Relaxed crystal structures

Ca5Ga2Sb6 (Pbam), relaxed in r2SCAN+rVV10:
{"group": "Pbam", "cell": {"a": 12.056, "b": 13.959, "c": 4.439}, "sites": [["Ca", "2a", 0, 0, 0], ["Ca", "4g", 0.0914, 0.2475, 0], ["Ca", "4g", 0.1726, 0.516, 0], ["Ga", "4h", 0.1704, 0.7113, 0.5], ["Sb", "4g", 0.1624, 0.8219, 0], ["Sb", "4h", 0.0242, 0.4002, 0.5], ["Sb", "4h", 0.1553, 0.0922, 0.5]]}

Sr5Sn2As6 (Pbam), relaxed in r2SCAN+rVV10:
{"group": "Pbam", "cell": {"a": 12.466, "b": 14.123, "c": 4.248}, "sites": [["Sr", "2a", 0, 0, 0], ["Sr", "4g", 0.1213, 0.2417, 0], ["Sr", "4g", 0.1293, 0.5681, 0], ["Sn", "4h", 0.2143, 0.8955, 0.5], ["As", "4g", 0.1315, 0.8039, 0], ["As", "4h", 0.0768, 0.397, 0.5], ["As", "4h", 0.1702, 0.0774, 0.5]]}

Ca5Ga2As6 (Pbam), relaxed in r2SCAN+rVV10:
{"group": "Pbam", "cell": {"a": 11.328, "b": 13.105, "c": 4.128}, "sites": [["Ca", "2a", 0, 0, 0], ["Ca", "4g", 0.0886, 0.2517, 0], ["Ca", "4g", 0.175, 0.5145, 0], ["Ga", "4h", 0.1723, 0.7125, 0.5], ["As", "4g", 0.1616, 0.8193, 0], ["As", "4h", 0.0194, 0.4067, 0.5], ["As", "4h", 0.1558, 0.0972, 0.5]]}

Ba5In2Sb6 (Pbam), relaxed in r2SCAN+rVV10:
{"group": "Pbam", "cell": {"a": 13.413, "b": 15.35, "c": 4.8}, "sites": [["Ba", "2a", 0, 0, 0], ["Ba", "4g", 0.0872, 0.2517, 0], ["Ba", "4g", 0.1724, 0.5168, 0], ["In", "4h", 0.1734, 0.7108, 0.5], ["Sb", "4g", 0.1631, 0.8169, 0], ["Sb", "4h", 0.0141, 0.4075, 0.5], ["Sb", "4h", 0.1573, 0.0965, 0.5]]}

Ca5In2As6 (Pbam), relaxed in r2SCAN+rVV10:
{"group": "Pbam", "cell": {"a": 11.411, "b": 13.362, "c": 4.266}, "sites": [["Ca", "2a", 0, 0, 0], ["Ca", "4g", 0.0892, 0.2506, 0], ["Ca", "4g", 0.1789, 0.5122, 0], ["In", "4h", 0.1655, 0.7155, 0.5], ["As", "4g", 0.1614, 0.8287, 0], ["As", "4h", 0.0303, 0.41, 0.5], ["As", "4h", 0.1507, 0.0968, 0.5]]}
